Relaxed structures: Li2HfCl6

A uniaxial stress strained Li2HfCl6 along [11-20]. Positive strain is tensile. Indices refer to the conventional cell of the ordered crystal (R-3). On the hexagonal axes of the simpler crystal in which Li and Hf aren't told apart, [11-20] is of the type <10-10>. The atoms and the rest of the lattice relaxed, so that the only stress is the imposed one.

Li2HfCl6 (R-3), relaxed in LDA (VASP):
{"group": "R-3", "cell": {"a": 6.137, "c": 16.955}, "sites": [["Cl", "18f", 0.0012, 0.6757, 0.0814], ["Hf", "3a", 0, 0, 0], ["Li", "6c", 0, 0, 0.333]]}

Li2HfCl6 (R-3), relaxed in r2SCAN+rVV10 (our DFT code):
{"group": "R-3", "cell": {"a": 6.285, "c": 17.479}, "sites": [["Cl", "18f", 0.0012, 0.6788, 0.0795], ["Hf", "3a", 0, 0, 0], ["Li", "6c", 0, 0, 0.333]]}

Li2HfCl6 (R-3), -1% uniaxial strain along [11-20], relaxed in HSE06+D3 (VASP):
{"group": "P-1", "cell": {"a": 6.249, "b": 6.31, "c": 6.994, "alpha": 90.4, "beta": 116.39, "gamma": 119.68}, "sites": [["Cl", "2i", 0.1507, 0.395, 0.2308], ["Cl", "2i", 0.1664, 0.2423, 0.7694], ["Cl", "2i", 0.4754, 0.0785, 0.232], ["Hf", "1a", 0, 0, 0], ["Li", "2i", 0.3338, 0.6664, 0.0012]]}

Li2HfCl6 (R-3), -1% uniaxial strain along [11-20], relaxed in rVV10 (our DFT code):
{"group": "P-1", "cell": {"a": 6.265, "b": 6.327, "c": 6.839, "alpha": 90.42, "beta": 117.12, "gamma": 119.68}, "sites": [["Cl", "2i", 0.1583, 0.4028, 0.2421], ["Cl", "2i", 0.1629, 0.2428, 0.7583], ["Cl", "2i", 0.4869, 0.0822, 0.243], ["Hf", "1a", 0, 0, 0], ["Li", "2i", 0.3335, 0.666, 0.0011]]}

Li2HfCl6 (R-3), -1% uniaxial strain along [11-20], relaxed in r2SCAN+D3(BJ) (our DFT code):
{"group": "P-1", "cell": {"a": 6.226, "b": 6.286, "c": 6.866, "alpha": 90.41, "beta": 116.83, "gamma": 119.68}, "sites": [["Cl", "2i", 0.1557, 0.3999, 0.2378], ["Cl", "2i", 0.164, 0.2427, 0.7626], ["Cl", "2i", 0.4824, 0.0807, 0.2385], ["Hf", "1a", 0, 0, 0], ["Li", "2i", "1/3", 0.6659, 0.0009]]}

Li2HfCl6 (R-3), -1% uniaxial strain along [11-20], relaxed in r2SCAN+rVV10 (our DFT code):
{"group": "P-1", "cell": {"a": 6.222, "b": 6.282, "c": 6.852, "alpha": 90.4, "beta": 116.86, "gamma": 119.68}, "sites": [["Cl", "2i", 0.1562, 0.4003, 0.2385], ["Cl", "2i", 0.1637, 0.2425, 0.7618], ["Cl", "2i", 0.483, 0.0808, 0.2393], ["Hf", "1a", 0, 0, 0], ["Li", "2i", 0.3335, 0.6661, 0.001]]}

Li2HfCl6 (R-3), -1% uniaxial strain along [11-20], relaxed in optB88-vdW (CP2K):
{"group": "P-1", "cell": {"a": 6.248, "b": 6.308, "c": 6.796, "alpha": 90.42, "beta": 117.2, "gamma": 119.68}, "sites": [["Cl", "2i", 0.1588, 0.4008, 0.2432], ["Cl", "2i", 0.1596, 0.2403, 0.7571], ["Cl", "2i", 0.4853, 0.0829, 0.2439], ["Hf", "1a", 0, 0, 0], ["Li", "2i", 0.3342, 0.6664, 0.0022]]}

Li2HfCl6 (R-3), -2% uniaxial strain along [11-20], relaxed in HSE06+D3 (VASP):
{"group": "P-1", "cell": {"a": 6.186, "b": 6.309, "c": 6.98, "alpha": 90.84, "beta": 115.96, "gamma": 119.35}, "sites": [["Cl", "2i", 0.1487, 0.3945, 0.2307], ["Cl", "2i", 0.1681, 0.2418, 0.7696], ["Cl", "2i", 0.4767, 0.0787, 0.2329], ["Hf", "1a", 0, 0, 0], ["Li", "2i", 0.3333, 0.6656, 0.0011]]}

Li2HfCl6 (R-3), -2% uniaxial strain along [11-20], relaxed in rVV10 (our DFT code):
{"group": "P-1", "cell": {"a": 6.202, "b": 6.327, "c": 6.826, "alpha": 90.86, "beta": 116.69, "gamma": 119.35}, "sites": [["Cl", "2i", 0.1566, 0.4023, 0.2421], ["Cl", "2i", 0.1645, 0.2423, 0.7586], ["Cl", "2i", 0.4882, 0.0823, 0.2438], ["Hf", "1a", 0, 0, 0], ["Li", "2i", 0.3328, 0.6648, 0.0009]]}

Li2HfCl6 (R-3), -2% uniaxial strain along [11-20], relaxed in r2SCAN+D3(BJ) (our DFT code):
{"group": "P-1", "cell": {"a": 6.163, "b": 6.284, "c": 6.852, "alpha": 90.83, "beta": 116.41, "gamma": 119.36}, "sites": [["Cl", "2i", 0.1541, 0.3995, 0.2378], ["Cl", "2i", 0.1655, 0.2423, 0.7627], ["Cl", "2i", 0.4838, 0.0808, 0.2393], ["Hf", "1a", 0, 0, 0], ["Li", "2i", 0.3328, 0.6649, 0.0008]]}

Li2HfCl6 (R-3), -2% uniaxial strain along [11-20], relaxed in r2SCAN+rVV10 (our DFT code):
{"group": "P-1", "cell": {"a": 6.159, "b": 6.28, "c": 6.838, "alpha": 90.83, "beta": 116.43, "gamma": 119.36}, "sites": [["Cl", "2i", 0.1546, 0.3999, 0.2385], ["Cl", "2i", 0.1651, 0.2421, 0.7619], ["Cl", "2i", 0.4843, 0.0809, 0.24], ["Hf", "1a", 0, 0, 0], ["Li", "2i", 0.3329, 0.665, 0.0009]]}

Li2HfCl6 (R-3), -2% uniaxial strain along [11-20], relaxed in optB88-vdW (CP2K):
{"group": "P-1", "cell": {"a": 6.185, "b": 6.306, "c": 6.783, "alpha": 90.86, "beta": 116.76, "gamma": 119.36}, "sites": [["Cl", "2i", 0.1572, 0.4004, 0.2432], ["Cl", "2i", 0.1611, 0.2399, 0.7574], ["Cl", "2i", 0.4866, 0.0829, 0.2446], ["Hf", "1a", 0, 0, 0], ["Li", "2i", 0.3335, 0.6652, 0.002]]}

Li2HfCl6 (R-3), -3% uniaxial strain along [11-20], relaxed in HSE06+D3 (VASP):
{"group": "P-1", "cell": {"a": 6.123, "b": 6.309, "c": 6.969, "alpha": 91.33, "beta": 115.39, "gamma": 119.03}, "sites": [["Cl", "2i", 0.1464, 0.394, 0.2304], ["Cl", "2i", 0.1703, 0.2414, 0.7702], ["Cl", "2i", 0.4772, 0.0786, 0.2333], ["Hf", "1a", 0, 0, 0], ["Li", "2i", 0.3326, 0.6645, 0.0008]]}

Li2HfCl6 (R-3), -3% uniaxial strain along [11-20], relaxed in rVV10 (our DFT code):
{"group": "P-1", "cell": {"a": 6.139, "b": 6.328, "c": 6.812, "alpha": 91.32, "beta": 116.22, "gamma": 119.01}, "sites": [["Cl", "2i", 0.1547, 0.4018, 0.242], ["Cl", "2i", 0.166, 0.2419, 0.7588], ["Cl", "2i", 0.4894, 0.0825, 0.2445], ["Hf", "1a", 0, 0, 0], ["Li", "2i", 0.3322, 0.6636, 0.0009]]}

Li2HfCl6 (R-3), -3% uniaxial strain along [11-20], relaxed in r2SCAN+D3(BJ) (our DFT code):
{"group": "P-1", "cell": {"a": 6.101, "b": 6.283, "c": 6.836, "alpha": 91.28, "beta": 115.92, "gamma": 119.04}, "sites": [["Cl", "2i", 0.1524, 0.3991, 0.2378], ["Cl", "2i", 0.167, 0.2418, 0.7629], ["Cl", "2i", 0.4849, 0.0809, 0.2399], ["Hf", "1a", 0, 0, 0], ["Li", "2i", 0.3323, 0.6639, 0.0008]]}

Li2HfCl6 (R-3), -3% uniaxial strain along [11-20], relaxed in LDA (VASP):
{"group": "P-1", "cell": {"a": 5.952, "b": 6.132, "c": 6.633, "alpha": 91.31, "beta": 116.05, "gamma": 119.03}, "sites": [["Cl", "2i", 0.1577, 0.4047, 0.2447], ["Cl", "2i", 0.165, 0.2428, 0.7561], ["Cl", "2i", 0.4924, 0.0828, 0.2458], ["Hf", "1a", 0, 0, 0], ["Li", "2i", 0.3322, 0.6637, 0.0009]]}

Li2HfCl6 (R-3), -3% uniaxial strain along [11-20], relaxed in r2SCAN+rVV10 (our DFT code):
{"group": "P-1", "cell": {"a": 6.097, "b": 6.279, "c": 6.821, "alpha": 91.29, "beta": 115.94, "gamma": 119.04}, "sites": [["Cl", "2i", 0.153, 0.3995, 0.2387], ["Cl", "2i", 0.1666, 0.2417, 0.762], ["Cl", "2i", 0.4854, 0.0811, 0.2406], ["Hf", "1a", 0, 0, 0], ["Li", "2i", 0.3323, 0.6638, 0.0009]]}

Li2HfCl6 (R-3), -3% uniaxial strain along [11-20], relaxed in optB88-vdW (CP2K):
{"group": "P-1", "cell": {"a": 6.122, "b": 6.306, "c": 6.767, "alpha": 91.33, "beta": 116.27, "gamma": 119.03}, "sites": [["Cl", "2i", 0.1555, 0.4, 0.2433], ["Cl", "2i", 0.1628, 0.2396, 0.7576], ["Cl", "2i", 0.4875, 0.083, 0.2452], ["Hf", "1a", 0, 0, 0], ["Li", "2i", 0.3327, 0.6639, 0.0019]]}

Li2HfCl6 (R-3), -3% uniaxial strain along [11-20], other dimensions held, relaxed in HSE06+D3 (VASP):
{"group": "P-1", "cell": {"a": 6.123, "b": 6.266, "c": 6.973, "alpha": 63.73, "beta": 63.96, "gamma": 60.75}, "sites": [["Cl", "2i", 0.0811, 0.396, 0.7681], ["Cl", "2i", 0.2464, 0.9211, 0.2343], ["Cl", "2i", 0.3989, 0.7574, 0.7684], ["Hf", "1a", 0, 0, 0], ["Li", "2i", 0.332, 0.335, 0.001]]}

Li2HfCl6 (R-3), -3% uniaxial strain along [11-20], other dimensions held, relaxed in rVV10 (our DFT code):
{"group": "P-1", "cell": {"a": 6.139, "b": 6.282, "c": 6.806, "alpha": 62.97, "beta": 63.2, "gamma": 60.75}, "sites": [["Cl", "2i", 0.0849, 0.404, 0.7564], ["Cl", "2i", 0.2467, 0.9171, 0.2458], ["Cl", "2i", 0.4066, 0.7569, 0.757], ["Hf", "1a", 0, 0, 0], ["Li", "2i", 0.3316, 0.3356, 0.001]]}

Li2HfCl6 (R-3), -3% uniaxial strain along [11-20], other dimensions held, relaxed in r2SCAN+D3(BJ) (our DFT code):
{"group": "P-1", "cell": {"a": 6.1, "b": 6.243, "c": 6.836, "alpha": 63.27, "beta": 63.5, "gamma": 60.75}, "sites": [["Cl", "2i", 0.0829, 0.4011, 0.7608], ["Cl", "2i", 0.2469, 0.9189, 0.2411], ["Cl", "2i", 0.4034, 0.7571, 0.7612], ["Hf", "1a", 0, 0, 0], ["Li", "2i", 0.3318, 0.3356, 0.0007]]}

Li2HfCl6 (R-3), -3% uniaxial strain along [11-20], other dimensions held, relaxed in r2SCAN+rVV10 (our DFT code):
{"group": "P-1", "cell": {"a": 6.096, "b": 6.238, "c": 6.822, "alpha": 63.23, "beta": 63.46, "gamma": 60.75}, "sites": [["Cl", "2i", 0.0832, 0.4014, 0.76], ["Cl", "2i", 0.2469, 0.9185, 0.2418], ["Cl", "2i", 0.4037, 0.7573, 0.7604], ["Hf", "1a", 0, 0, 0], ["Li", "2i", 0.3318, 0.3355, 0.0009]]}

Li2HfCl6 (R-3), -3% uniaxial strain along [11-20], other dimensions held, relaxed in optB88-vdW (CP2K):
{"group": "P-1", "cell": {"a": 6.122, "b": 6.264, "c": 6.765, "alpha": 62.87, "beta": 63.1, "gamma": 60.75}, "sites": [["Cl", "2i", 0.0853, 0.402, 0.7553], ["Cl", "2i", 0.2444, 0.9166, 0.2465], ["Cl", "2i", 0.4044, 0.7594, 0.7559], ["Hf", "1a", 0, 0, 0], ["Li", "2i", 0.3313, 0.3353, 0.0019]]}
